Relaxed structures from a DFT study of gaseous Nb(OEt)2; name: diethoxoniobium

They can include metastable forms and fragments. An ion may have rearranged or come apart. Learned potentials proposed many of the starting structures.

The neutral form of Nb(OEt)2 (4 C, 10 H, 1 Nb and 2 O atoms, quartet), relaxed in ωB97X-D3(BJ):
17
pbc="F F F"
Nb 0.084 0.572 0.095
C 1.202 -0.109 -3.752
C 1.921 0.635 -2.636
O 1.16 0.643 -1.458
H 0.234 0.367 -3.972
H 1.015 -1.155 -3.46
H 1.808 -0.108 -4.672
H 2.12 1.679 -2.939
H 2.898 0.163 -2.428
C -1.375 -0.969 3.562
C -1.771 0.286 2.8
O -0.995 0.446 1.642
H -1.514 -1.863 2.934
H -0.317 -0.921 3.864
H -1.99 -1.083 4.469
H -2.837 0.239 2.512
H -1.644 1.179 3.439

The cation of Nb(OEt)2 (4 C, 10 H, 1 Nb and 2 O atoms, charge +1, triplet), relaxed in ωB97X-D3(BJ):
17
pbc="F F F"
Nb 1.672 -0.516 1.5
C 0.823 0.486 -2.093
C 2.217 0.513 -1.504
O 2.198 0.049 -0.138
H 0.143 1.145 -1.531
H 0.416 -0.537 -2.099
H 0.858 0.843 -3.133
H 2.64 1.529 -1.483
H 2.91 -0.147 -2.046
C -2.092 -0.061 0.973
C -1.473 -0.777 2.154
O -0.033 -0.736 2.071
H -1.792 0.999 0.951
H -1.805 -0.54 0.024
H -3.188 -0.101 1.054
H -1.741 -0.308 3.112
H -1.754 -1.84 2.189

The anion of Nb(OEt)2 (4 C, 10 H, 1 Nb and 2 O atoms, charge -1, triplet), relaxed in ωB97X-D3(BJ):
17
pbc="F F F"
Nb 0.072 0.574 0.09
C 1.22 -0.125 -3.759
C 1.917 0.648 -2.641
O 1.169 0.659 -1.48
H 0.24 0.328 -3.978
H 1.045 -1.167 -3.446
H 1.828 -0.126 -4.681
H 2.107 1.689 -2.978
H 2.911 0.194 -2.446
C -1.384 -0.973 3.567
C -1.771 0.295 2.809
O -1.021 0.458 1.66
H -1.531 -1.857 2.926
H -0.319 -0.936 3.848
H -1.992 -1.089 4.483
H -2.851 0.254 2.552
H -1.639 1.175 3.473
